Relaxed surfaces of CuCo5Te8 (F-43m)

Miller indices refer to the conventional cell with roughly a = 10.6 Å. A slab's termination, or an adsorbate's site, needn't be the most stable one. Unless it was free, the lattice is the bulk crystal's, which may come from another functional.

A (100) slab with H added as an adsorbate (20 Co, 4 Cu, 1 H and 32 Te atoms), relaxed in RPBE with the first 41 atoms held:
57
Lattice="7.6102 0 0 0 15.2203 0 0 0 25.0224" pbc="T T F"
Cu 0 0 6.126
Te 2.185 0 7.245
Te 5.426 0 7.245
Te 2.073 3.821 7.243
Te 5.538 3.821 7.243
Te 2.073 11.4 7.243
Te 5.538 11.4 7.243
Co 3.805 1.978 7.345
Te 2.128 7.61 7.274
Te 5.482 7.61 7.274
Co 3.805 13.242 7.345
Co 3.805 5.687 7.364
Co 3.805 9.533 7.364
Co 0 3.807 8.556
Co 0 11.414 8.556
Te 3.805 1.709 9.779
Te 3.805 5.901 9.779
Te 3.805 9.319 9.779
Te 3.805 13.512 9.779
Co 1.903 0 9.916
Co 5.708 0 9.916
Co 1.903 7.61 9.916
Co 5.708 7.61 9.916
Te 0 1.786 9.998
Te 0 5.824 9.998
Te 0 9.396 9.998
Te 0 13.434 9.998
Cu 3.805 3.805 11.261
Cu 3.805 11.415 11.261
Te 1.786 0 12.524
Te 5.824 0 12.524
Te 1.786 7.61 12.524
Te 5.824 7.61 12.524
Co 0 1.903 12.607
Co 0 5.708 12.607
Co 0 9.513 12.607
Co 0 13.318 12.607
Te 1.709 3.805 12.743
Te 5.901 3.805 12.743
Te 1.709 11.415 12.743
Te 5.901 11.415 12.743
Co 3.804 7.61 13.939
Co 3.726 0 14.088
Cu 0.015 15.219 14.507
H 2.532 0.001 14.99
Co 1.958 3.845 15.167
Co 5.707 3.868 15.15
Te 0.035 5.568 15.237
Te 0.034 9.652 15.237
Co 1.958 11.375 15.168
Co 5.706 11.352 15.151
Te 3.847 2.17 15.285
Te 3.826 5.562 15.271
Te 3.826 9.658 15.272
Te 3.846 13.049 15.283
Te 0.019 2.289 15.643
Te 0.018 12.929 15.646

A (100) slab with H added as an adsorbate (20 Co, 4 Cu, 1 H and 32 Te atoms), relaxed in RPBE with the first 41 atoms held:
57
Lattice="7.6102 0 0 0 15.2203 0 0 0 25.0224" pbc="T T F"
Cu 0 0 6.217
Te 0 2.241 7.234
Te 3.805 5.567 7.232
Te 3.805 9.653 7.232
Te 0 12.98 7.234
Te 3.805 2.103 7.259
Te 0 5.545 7.28
Te 0 9.676 7.28
Te 3.805 13.117 7.259
Co 1.952 3.853 7.356
Co 5.658 3.853 7.356
Co 1.952 11.367 7.356
Co 5.658 11.367 7.356
Co 3.805 0 8.542
Co 3.805 7.61 8.572
Te 1.709 3.805 9.779
Te 5.901 3.805 9.779
Te 1.709 11.415 9.779
Te 5.901 11.415 9.779
Co 0 1.903 9.916
Co 0 5.708 9.916
Co 0 9.513 9.916
Co 0 13.318 9.916
Te 1.786 0 9.998
Te 5.824 0 9.998
Te 1.786 7.61 9.998
Te 5.824 7.61 9.998
Cu 3.805 3.805 11.261
Cu 3.805 11.415 11.261
Te 0 1.786 12.524
Te 0 5.824 12.524
Te 0 9.396 12.524
Te 0 13.434 12.524
Co 1.903 0 12.607
Co 5.708 0 12.607
Co 1.903 7.61 12.607
Co 5.708 7.61 12.607
Te 3.805 1.709 12.743
Te 3.805 5.901 12.743
Te 3.805 9.319 12.743
Te 3.805 13.512 12.743
Co 0 3.804 13.97
Co 0 11.416 13.977
Co 3.805 9.547 15.145
Co 3.805 1.95 15.174
Co 3.805 5.684 15.157
Te 2.179 15.213 15.243
Te 5.431 15.213 15.243
Te 2.078 3.814 15.276
Te 5.532 3.814 15.276
Te 2.134 7.61 15.257
Te 5.477 7.61 15.257
Te 2.061 11.376 15.321
Te 5.55 11.376 15.321
Co 3.805 13.229 15.281
Cu 0 0.15 16.372
H 3.805 13.234 16.778

A (100) slab (20 Co, 4 Cu and 32 Te atoms), relaxed in RPBE with the first 41 atoms held:
56
Lattice="7.6102 0 0 0 15.2203 0 0 0 25.0224" pbc="T T F"
Cu 0 0 6.126
Te 2.185 0 7.245
Te 5.426 0 7.245
Te 2.073 3.821 7.243
Te 5.538 3.821 7.243
Te 2.073 11.4 7.243
Te 5.538 11.4 7.243
Co 3.805 1.978 7.345
Te 2.128 7.61 7.274
Te 5.482 7.61 7.274
Co 3.805 13.242 7.345
Co 3.805 5.687 7.364
Co 3.805 9.533 7.364
Co 0 3.807 8.556
Co 0 11.414 8.556
Te 3.805 1.709 9.779
Te 3.805 5.901 9.779
Te 3.805 9.319 9.779
Te 3.805 13.512 9.779
Co 1.903 0 9.916
Co 5.708 0 9.916
Co 1.903 7.61 9.916
Co 5.708 7.61 9.916
Te 0 1.786 9.998
Te 0 5.824 9.998
Te 0 9.396 9.998
Te 0 13.434 9.998
Cu 3.805 3.805 11.261
Cu 3.805 11.415 11.261
Te 1.786 0 12.524
Te 5.824 0 12.524
Te 1.786 7.61 12.524
Te 5.824 7.61 12.524
Co 0 1.903 12.607
Co 0 5.708 12.607
Co 0 9.513 12.607
Co 0 13.318 12.607
Te 1.709 3.805 12.743
Te 5.901 3.805 12.743
Te 1.709 11.415 12.743
Te 5.901 11.415 12.743
Co 3.805 7.61 13.949
Co 3.805 0 13.967
Cu 0.003 15.219 14.486
Te 3.803 2.105 15.235
Co 1.942 3.84 15.16
Co 5.664 3.839 15.16
Te 7.608 5.543 15.229
Te 7.608 9.677 15.228
Co 1.942 11.379 15.16
Co 5.663 11.381 15.161
Te 3.802 13.115 15.233
Te 3.804 5.552 15.277
Te 3.803 9.668 15.277
Te 7.609 2.281 15.629
Te 7.609 12.938 15.632

A (100) slab with OH added as an adsorbate (20 Co, 4 Cu, 1 H, 1 O and 32 Te atoms), relaxed in RPBE with the first 41 atoms held:
58
Lattice="7.6102 0 0 0 15.2203 0 0 0 25.0224" pbc="T T F"
Cu 0 0 6.217
Te 0 2.241 7.234
Te 3.805 5.567 7.232
Te 3.805 9.653 7.232
Te 0 12.98 7.234
Te 3.805 2.103 7.259
Te 0 5.545 7.28
Te 0 9.676 7.28
Te 3.805 13.117 7.259
Co 1.952 3.853 7.356
Co 5.658 3.853 7.356
Co 1.952 11.367 7.356
Co 5.658 11.367 7.356
Co 3.805 0 8.542
Co 3.805 7.61 8.572
Te 1.709 3.805 9.779
Te 5.901 3.805 9.779
Te 1.709 11.415 9.779
Te 5.901 11.415 9.779
Co 0 1.903 9.916
Co 0 5.708 9.916
Co 0 9.513 9.916
Co 0 13.318 9.916
Te 1.786 0 9.998
Te 5.824 0 9.998
Te 1.786 7.61 9.998
Te 5.824 7.61 9.998
Cu 3.805 3.805 11.261
Cu 3.805 11.415 11.261
Te 0 1.786 12.524
Te 0 5.824 12.524
Te 0 9.396 12.524
Te 0 13.434 12.524
Co 1.903 0 12.607
Co 5.708 0 12.607
Co 1.903 7.61 12.607
Co 5.708 7.61 12.607
Te 3.805 1.709 12.743
Te 3.805 5.901 12.743
Te 3.805 9.319 12.743
Te 3.805 13.512 12.743
Co 0 3.803 13.968
Co 0 11.417 13.968
Co 3.805 1.947 15.174
Co 3.805 5.676 15.157
Te 2.136 7.611 15.247
Te 5.474 7.611 15.247
Co 3.805 9.547 15.157
Co 3.805 13.271 15.173
Te 2.096 15.218 15.242
Te 5.513 15.218 15.241
Te 2.074 3.805 15.286
Te 5.535 3.805 15.286
Te 2.073 11.414 15.285
Te 5.536 11.414 15.285
Cu 0.003 15.155 16.756
O 7.581 14.941 18.567
H 7.566 0.564 19.049

A (100) slab with OH added as an adsorbate (20 Co, 4 Cu, 1 H, 1 O and 32 Te atoms), relaxed in RPBE with the first 41 atoms held:
58
Lattice="7.6102 0 0 0 15.2203 0 0 0 25.0224" pbc="T T F"
Cu 0 0 6.126
Te 2.185 0 7.245
Te 5.426 0 7.245
Te 2.073 3.821 7.243
Te 5.538 3.821 7.243
Te 2.073 11.4 7.243
Te 5.538 11.4 7.243
Co 3.805 1.978 7.345
Te 2.128 7.61 7.274
Te 5.482 7.61 7.274
Co 3.805 13.242 7.345
Co 3.805 5.687 7.364
Co 3.805 9.533 7.364
Co 0 3.807 8.556
Co 0 11.414 8.556
Te 3.805 1.709 9.779
Te 3.805 5.901 9.779
Te 3.805 9.319 9.779
Te 3.805 13.512 9.779
Co 1.903 0 9.916
Co 5.708 0 9.916
Co 1.903 7.61 9.916
Co 5.708 7.61 9.916
Te 0 1.786 9.998
Te 0 5.824 9.998
Te 0 9.396 9.998
Te 0 13.434 9.998
Cu 3.805 3.805 11.261
Cu 3.805 11.415 11.261
Te 1.786 0 12.524
Te 5.824 0 12.524
Te 1.786 7.61 12.524
Te 5.824 7.61 12.524
Co 0 1.903 12.607
Co 0 5.708 12.607
Co 0 9.513 12.607
Co 0 13.318 12.607
Te 1.709 3.805 12.743
Te 5.901 3.805 12.743
Te 1.709 11.415 12.743
Te 5.901 11.415 12.743
Co 3.802 7.606 13.921
Co 3.717 15.213 14.202
Cu 0.083 0 14.564
Co 5.734 3.955 15.143
Co 5.736 11.252 15.138
Co 1.971 3.88 15.166
Te 0.064 5.621 15.239
Te 0.068 9.588 15.24
Co 1.972 11.327 15.167
Te 3.919 2.259 15.317
Te 3.827 5.597 15.289
Te 3.829 9.614 15.288
Te 3.915 12.946 15.333
O 2.145 15.119 15.416
Te 0.006 2.355 15.596
Te 0.007 12.852 15.589
H 2.324 0.227 16.316

A (100) slab (20 Co, 4 Cu and 32 Te atoms), relaxed in RPBE with the first 41 atoms held:
56
Lattice="7.6102 0 0 0 15.2203 0 0 0 25.0224" pbc="T T F"
Cu 0 0 6.217
Te 0 2.241 7.234
Te 3.805 5.567 7.232
Te 3.805 9.653 7.232
Te 0 12.98 7.234
Te 3.805 2.103 7.259
Te 0 5.545 7.28
Te 0 9.676 7.28
Te 3.805 13.117 7.259
Co 1.952 3.853 7.356
Co 5.658 3.853 7.356
Co 1.952 11.367 7.356
Co 5.658 11.367 7.356
Co 3.805 0 8.542
Co 3.805 7.61 8.572
Te 1.709 3.805 9.779
Te 5.901 3.805 9.779
Te 1.709 11.415 9.779
Te 5.901 11.415 9.779
Co 0 1.903 9.916
Co 0 5.708 9.916
Co 0 9.513 9.916
Co 0 13.318 9.916
Te 1.786 0 9.998
Te 5.824 0 9.998
Te 1.786 7.61 9.998
Te 5.824 7.61 9.998
Cu 3.805 3.805 11.261
Cu 3.805 11.415 11.261
Te 0 1.786 12.524
Te 0 5.824 12.524
Te 0 9.396 12.524
Te 0 13.434 12.524
Co 1.903 0 12.607
Co 5.708 0 12.607
Co 1.903 7.61 12.607
Co 5.708 7.61 12.607
Te 3.805 1.709 12.743
Te 3.805 5.901 12.743
Te 3.805 9.319 12.743
Te 3.805 13.512 12.743
Co 0 3.806 13.965
Co 0 11.414 13.965
Co 3.805 1.98 15.175
Co 3.805 5.686 15.158
Co 3.805 9.535 15.158
Co 3.805 13.241 15.175
Te 2.184 0.001 15.278
Te 5.426 0.001 15.278
Te 2.072 3.821 15.279
Te 5.538 3.821 15.279
Te 2.129 7.61 15.251
Te 5.481 7.61 15.251
Te 2.072 11.399 15.279
Te 5.538 11.399 15.279
Cu 0 0.023 16.397

A (100) slab (20 Co, 4 Cu and 32 Te atoms), relaxed in RPBE with the first 29 atoms held:
56
Lattice="7.6102 0 0 0 15.2203 0 0 0 25.0224" pbc="T T F"
Cu 0 0 6.217
Te 0 2.241 7.234
Te 3.805 5.567 7.232
Te 3.805 9.653 7.232
Te 0 12.98 7.234
Te 3.805 2.103 7.259
Te 0 5.545 7.28
Te 0 9.676 7.28
Te 3.805 13.117 7.259
Co 1.952 3.853 7.356
Co 5.658 3.853 7.356
Co 1.952 11.367 7.356
Co 5.658 11.367 7.356
Co 3.805 0 8.542
Co 3.805 7.61 8.572
Te 1.709 3.805 9.779
Te 5.901 3.805 9.779
Te 1.709 11.415 9.779
Te 5.901 11.415 9.779
Co 0 1.903 9.916
Co 0 5.708 9.916
Co 0 9.513 9.916
Co 0 13.318 9.916
Te 1.786 0 9.998
Te 5.824 0 9.998
Te 1.786 7.61 9.998
Te 5.824 7.61 9.998
Cu 3.805 3.805 11.261
Cu 3.805 11.415 11.261
Te 0 1.756 12.506
Te 0 5.85 12.516
Te 0 9.37 12.516
Te 0 13.464 12.506
Co 1.936 0 12.616
Co 5.674 0 12.616
Co 1.938 7.61 12.626
Co 5.672 7.61 12.626
Te 3.805 1.713 12.668
Te 3.805 5.913 12.666
Te 3.805 9.308 12.666
Te 3.805 13.507 12.668
Co 0 3.803 13.917
Co 0 11.417 13.917
Co 3.805 1.982 15.113
Co 3.805 5.681 15.09
Co 3.805 9.539 15.09
Co 3.805 13.238 15.113
Te 2.077 3.821 15.214
Te 5.533 3.821 15.214
Te 2.143 7.61 15.248
Te 5.467 7.61 15.248
Te 2.077 11.399 15.214
Te 5.533 11.399 15.214
Te 2.196 0 15.258
Te 5.414 0 15.258
Cu 0 0 16.347

A (100) slab (20 Co, 4 Cu and 32 Te atoms), relaxed in RPBE with the first 29 atoms held:
56
Lattice="7.6102 0 0 0 15.2203 0 0 0 25.0224" pbc="T T F"
Cu 0 0 6.126
Te 2.185 0 7.245
Te 5.426 0 7.245
Te 2.073 3.821 7.243
Te 5.538 3.821 7.243
Te 2.073 11.4 7.243
Te 5.538 11.4 7.243
Co 3.805 1.978 7.345
Te 2.128 7.61 7.274
Te 5.482 7.61 7.274
Co 3.805 13.242 7.345
Co 3.805 5.687 7.364
Co 3.805 9.533 7.364
Co 0 3.807 8.556
Co 0 11.414 8.556
Te 3.805 1.709 9.779
Te 3.805 5.901 9.779
Te 3.805 9.319 9.779
Te 3.805 13.512 9.779
Co 1.903 0 9.916
Co 5.708 0 9.916
Co 1.903 7.61 9.916
Co 5.708 7.61 9.916
Te 0 1.786 9.998
Te 0 5.824 9.998
Te 0 9.396 9.998
Te 0 13.434 9.998
Cu 3.805 3.805 11.261
Cu 3.805 11.415 11.261
Te 1.752 0 12.52
Te 5.858 0 12.52
Te 1.763 7.61 12.502
Te 5.848 7.61 12.502
Co 0 1.95 12.619
Co 0 5.679 12.623
Co 0 9.541 12.623
Co 0 13.271 12.619
Te 1.706 3.823 12.666
Te 5.904 3.823 12.666
Te 1.706 11.398 12.666
Te 5.904 11.398 12.666
Co 3.805 0 13.936
Co 3.805 7.61 13.897
Co 1.955 3.862 15.1
Co 5.655 3.862 15.1
Co 1.955 11.359 15.1
Co 5.655 11.359 15.1
Te 3.805 2.114 15.195
Te 0 5.544 15.236
Te 3.805 5.569 15.23
Te 0 9.676 15.236
Te 3.805 9.651 15.23
Te 3.805 13.106 15.195
Te 0 2.264 15.27
Te 0 12.956 15.27
Cu 0 0 16.228
